Relaxed surfaces of Sm2HfN3 (P-3m1)

Miller indices refer to the conventional cell with roughly a = 3.4 Å, c = 8.6 Å. A slab's termination, or an adsorbate's site, needn't be the most stable one. Unless it was free, the lattice is the bulk crystal's, which may come from another functional.

A (10-12) slab with O added as an adsorbate (Hf6N18OSm12), relaxed in RPBE with the first 22 atoms held:
37
Lattice="6.8787 0 0 0 10.4922 0 0 0 20.6413" pbc="T T F"
N 0 3.601 6.522
N 3.439 3.601 6.522
Sm 1.72 1.794 6.585
Sm 5.159 1.794 6.585
Sm 1.72 5.379 6.612
Sm 5.159 5.379 6.612
N 0 10.283 6.658
N 3.439 10.283 6.658
N 0 7.277 6.822
N 3.439 7.277 6.822
Hf 1.72 8.824 6.921
Hf 5.159 8.824 6.921
Sm 0 3.598 9
Sm 3.439 3.598 9
Sm 0 0.13 9.142
Sm 3.439 0.13 9.142
N 1.72 1.864 9.071
N 5.159 1.864 9.071
Hf 0 7.11 9.071
Hf 3.439 7.11 9.071
N 1.72 8.68 9.053
N 5.159 8.68 9.053
N 5.159 5.524 9.043
N 1.72 5.574 9.031
Hf 5.159 5.426 11.19
N 3.622 6.994 11.156
N 6.696 6.994 11.156
N 3.447 3.93 11.491
N 6.871 3.93 11.492
Hf 1.72 5.446 11.527
N 0.01 0.112 11.608
N 3.429 0.112 11.608
Sm 1.72 1.885 11.589
Sm 5.159 1.97 11.569
Sm 5.159 8.857 11.554
Sm 1.72 8.645 11.788
O 1.72 6.683 13.025

A (10-12) slab with O added as an adsorbate (Hf6N18OSm12), relaxed in RPBE with the first 22 atoms held:
37
Lattice="6.8787 0 0 0 10.4922 0 0 0 20.6413" pbc="T T F"
N 0 3.601 6.522
N 3.439 3.601 6.522
Sm 1.72 1.794 6.585
Sm 5.159 1.794 6.585
Sm 1.72 5.379 6.612
Sm 5.159 5.379 6.612
N 0 10.283 6.658
N 3.439 10.283 6.658
N 0 7.277 6.822
N 3.439 7.277 6.822
Hf 1.72 8.824 6.921
Hf 5.159 8.824 6.921
Sm 0 3.598 9
Sm 3.439 3.598 9
Sm 0 0.13 9.142
Sm 3.439 0.13 9.142
N 1.72 1.864 9.071
N 5.159 1.864 9.071
Hf 0 7.11 9.071
Hf 3.439 7.11 9.071
N 1.72 8.68 9.053
N 5.159 8.68 9.053
N 1.711 5.54 9.069
N 5.168 5.54 9.069
Hf 1.722 5.39 11.205
Hf 5.158 5.389 11.206
N 3.44 4.067 11.344
N 0 6.956 11.26
N 3.439 6.966 11.28
N 6.877 3.992 11.497
N 3.44 10.393 11.451
Sm 1.716 8.83 11.57
Sm 5.163 8.828 11.569
N 6.878 0.056 11.651
Sm 1.814 1.924 11.914
Sm 5.056 1.922 11.916
O 3.434 1.985 13.331
